Relaxed structures: F-43m AlP(110) on P-31m BaSb2O6(10-11)

4 cells of AlP(110) on 2 of BaSb2O6(10-11), with [001] along [1-210]; the film is strained by −2.8% and −4.6% in the plane and +2.2% along its normal. The learned potential PET-MAD placed the film on the substrate, for up to three pairs of terminations. DFT then relaxed up to 6 Å on each side of the interface, with the rest of the substrate held and the rest of the film rigid, and the same atoms of each slab alone.

The interface (40 Al, 12 Ba, 72 O, 40 P and 24 Sb atoms), relaxed in r2SCAN+rVV10:
188
Lattice="5.3134 0 0 0 14.7421 0 0 0 53.76" pbc="T T F"
O 0.386 1.651 6.954
O 1.589 4.401 6.991
O 3.043 9.022 6.954
O 4.246 11.772 6.991
Sb 0.043 3.341 7.666
O 4.321 5.062 7.699
Sb 2.7 10.712 7.666
O 1.664 12.433 7.699
Ba 2.535 0.346 7.987
Ba 5.192 7.717 7.987
O 3.631 2.744 8.501
O 0.975 10.115 8.501
Sb 2.652 4.484 8.652
Sb 5.309 11.855 8.652
O 2.048 6.346 9.106
O 4.705 13.717 9.106
O 1.058 3.458 9.338
O 3.714 10.829 9.338
O 1.651 0.095 10.502
O 3.307 4.647 10.539
O 4.308 7.466 10.502
O 0.65 12.018 10.539
Sb 2.656 6.458 11.023
Sb 5.312 13.829 11.023
O 4.298 0.771 11.358
O 1.642 8.143 11.358
Ba 5.271 3.263 11.703
Ba 2.615 10.634 11.703
O 1.021 5.729 11.924
O 3.678 13.1 11.924
Sb 2.657 0.045 12.239
Sb 0 7.416 12.239
O 2.042 1.878 12.738
O 4.699 9.249 12.738
O 3.678 6.394 12.756
O 1.021 13.765 12.756
O 3.271 0.127 14.137
O 4.292 2.982 14.119
O 0.615 7.498 14.137
O 1.636 10.353 14.119
Sb 2.657 1.96 14.636
Sb 0 9.331 14.636
O 1.636 3.647 14.951
O 4.292 11.018 14.951
Ba 2.657 6.124 15.235
Ba 0 13.495 15.235
O 1.021 1.231 15.519
O 3.678 8.602 15.519
Sb 0 2.917 15.834
Sb 2.657 10.289 15.834
O 4.699 4.751 16.333
O 2.042 12.122 16.333
O 3.678 1.896 16.351
O 1.021 9.267 16.351
O 0.615 3 17.732
O 1.636 5.854 17.714
O 3.271 10.371 17.732
O 4.292 13.226 17.714
Sb 0 4.833 18.231
Sb 2.657 12.204 18.231
O 4.292 6.519 18.546
O 1.636 13.89 18.546
Ba 2.657 1.626 18.83
Ba 0 8.997 18.83
O 3.678 4.104 19.113
O 1.021 11.475 19.113
Sb 2.657 5.79 19.429
Sb 0 13.161 19.429
O 4.699 0.252 19.927
O 1.021 4.768 19.945
O 2.042 7.623 19.927
O 3.678 12.139 19.945
O 1.636 1.356 21.309
O 3.271 5.872 21.327
O 4.292 8.727 21.309
O 0.615 13.243 21.327
Sb 0 0.334 21.825
Sb 2.657 7.705 21.825
O 1.683 9.391 22.047
O 4.261 2.035 22.207
Ba 2.783 11.831 22.444
Ba 5.102 4.567 22.61
O 1.02 6.953 22.621
O 3.671 14.386 22.791
Sb 2.588 1.339 23.043
Sb 0.073 8.668 22.981
O 0.985 0.229 23.517
O 1.792 3.141 23.504
O 3.758 7.645 23.53
O 5.117 10.53 23.598
O 1.05 8.589 24.741
O 2.869 1.423 24.983
O 2.425 11.308 25.097
O 3.608 4.244 25.266
Sb 0.728 10.41 25.413
Sb 1.964 3.171 25.504
Ba 4.795 14.652 25.738
O 0.877 4.818 25.913
O 5.07 12.074 25.871
Ba 3.026 7.349 26.023
O 0.293 2.36 26.128
O 4.478 9.612 26.287
Sb 3.541 11.258 26.899
Sb 4.59 4.002 26.969
O 1.99 9.92 27.168
O 2.886 2.669 27.299
O 2.651 12.914 27.377
O 3.274 5.39 27.672
P 0.367 7.39 28.546
P 0.362 0.306 28.695
Al 1.898 2.056 28.719
Al 1.325 9.443 28.802
Al 1.588 13.126 28.785
Al 1.989 5.683 28.854
P 5.276 11.342 28.926
P 0.505 3.881 29.097
Al 4.474 7.574 30.606
Al 4.454 0.185 30.701
P 2.889 9.369 30.654
P 3.039 2.031 30.775
P 2.879 13.167 30.79
P 3.042 5.77 30.91
Al 4.167 11.277 30.945
Al 4.361 3.899 30.951
P 0.256 7.609 32.728
Al 1.72 9.387 32.732
P 0.274 0.221 32.769
Al 1.736 2.011 32.751
P 0.387 3.888 32.839
Al 1.688 5.8 32.804
P 0.316 11.248 32.782
Al 1.671 13.138 32.788
Al 4.355 0.212 34.757
P 2.967 2.055 34.756
Al 4.355 3.897 34.757
P 2.967 5.74 34.756
Al 4.355 7.583 34.757
P 2.967 9.426 34.756
Al 4.355 11.268 34.757
P 2.967 13.111 34.756
P 0.31 0.212 36.731
Al 1.698 2.054 36.732
P 0.31 3.898 36.731
Al 1.698 5.74 36.732
P 0.31 7.583 36.731
Al 1.698 9.425 36.732
P 0.31 11.269 36.731
Al 1.698 13.111 36.732
Al 4.355 0.212 38.706
P 2.967 2.055 38.706
Al 4.355 3.897 38.706
P 2.967 5.74 38.706
Al 4.355 7.583 38.706
P 2.967 9.426 38.706
Al 4.355 11.268 38.706
P 2.967 13.111 38.706
P 0.31 0.212 40.681
Al 1.698 2.054 40.681
P 0.31 3.898 40.681
Al 1.698 5.74 40.681
P 0.31 7.583 40.681
Al 1.698 9.425 40.681
P 0.31 11.269 40.681
Al 1.698 13.111 40.681
Al 4.332 0.213 42.622
Al 4.332 3.899 42.622
Al 4.332 7.585 42.622
Al 4.332 11.27 42.622
P 2.937 2.056 42.677
P 2.937 5.742 42.677
P 2.937 9.427 42.677
P 2.937 13.113 42.677
P 0.311 0.212 44.588
P 0.311 3.897 44.588
P 0.311 7.583 44.588
P 0.311 11.268 44.588
Al 1.707 2.054 44.72
Al 1.707 5.74 44.72
Al 1.707 9.425 44.72
Al 1.707 13.111 44.72
Al 3.938 0.213 46.167
Al 3.938 3.898 46.167
Al 3.938 7.584 46.167
Al 3.938 11.269 46.167
P 2.789 2.054 46.821
P 2.789 5.74 46.821
P 2.789 9.425 46.821
P 2.789 13.111 46.821

The strained slab of F-43m AlP(110) alone (40 Al and 40 P atoms), relaxed in r2SCAN+rVV10:
80
Lattice="5.3134 0 0 0 14.7421 0 0 0 32" pbc="T T F"
P 0.156 0.21 6.874
P 0.156 3.896 6.874
P 0.156 7.582 6.873
P 0.156 11.266 6.873
Al 1.321 2.053 7.516
Al 1.321 5.739 7.516
Al 1.321 9.424 7.516
Al 1.321 13.109 7.516
Al 4.396 0.209 8.976
Al 4.396 3.895 8.977
Al 4.396 7.581 8.976
Al 4.396 11.266 8.976
P 2.994 2.052 9.11
P 2.994 5.738 9.11
P 2.994 9.424 9.11
P 2.994 13.109 9.109
P 0.302 0.209 11.027
P 0.302 3.895 11.027
P 0.302 7.581 11.027
P 0.302 11.266 11.027
Al 1.706 2.052 11.082
Al 1.706 5.738 11.082
Al 1.706 9.424 11.082
Al 1.706 13.109 11.082
Al 4.379 0.209 13.036
P 2.991 2.052 13.036
Al 4.379 3.894 13.036
P 2.991 5.737 13.036
Al 4.379 7.58 13.036
P 2.991 9.423 13.036
Al 4.379 11.265 13.036
P 2.991 13.108 13.036
P 0.334 0.209 15.01
Al 1.722 2.051 15.011
P 0.334 3.895 15.01
Al 1.722 5.737 15.011
P 0.334 7.58 15.01
Al 1.722 9.422 15.011
P 0.334 11.266 15.01
Al 1.722 13.108 15.011
Al 4.379 0.209 16.986
P 2.991 2.052 16.985
Al 4.379 3.894 16.986
P 2.991 5.737 16.985
Al 4.379 7.58 16.986
P 2.991 9.423 16.985
Al 4.379 11.265 16.986
P 2.991 13.108 16.985
P 0.334 0.209 18.96
Al 1.722 2.051 18.96
P 0.334 3.895 18.96
Al 1.722 5.737 18.96
P 0.334 7.58 18.96
Al 1.722 9.422 18.96
P 0.334 11.266 18.96
Al 1.722 13.108 18.96
Al 4.356 0.21 20.901
Al 4.356 3.896 20.901
Al 4.356 7.581 20.901
Al 4.356 11.267 20.901
P 2.961 2.053 20.956
P 2.961 5.739 20.956
P 2.961 9.424 20.956
P 2.961 13.11 20.956
P 0.335 0.209 22.867
P 0.335 3.894 22.867
P 0.335 7.58 22.867
P 0.335 11.265 22.867
Al 1.731 2.051 22.999
Al 1.731 5.737 22.999
Al 1.731 9.422 22.999
Al 1.731 13.108 22.999
Al 3.962 0.21 24.447
Al 3.962 3.895 24.447
Al 3.962 7.581 24.447
Al 3.962 11.266 24.447
P 2.813 2.051 25.1
P 2.813 5.737 25.1
P 2.813 9.422 25.1
P 2.813 13.108 25.1
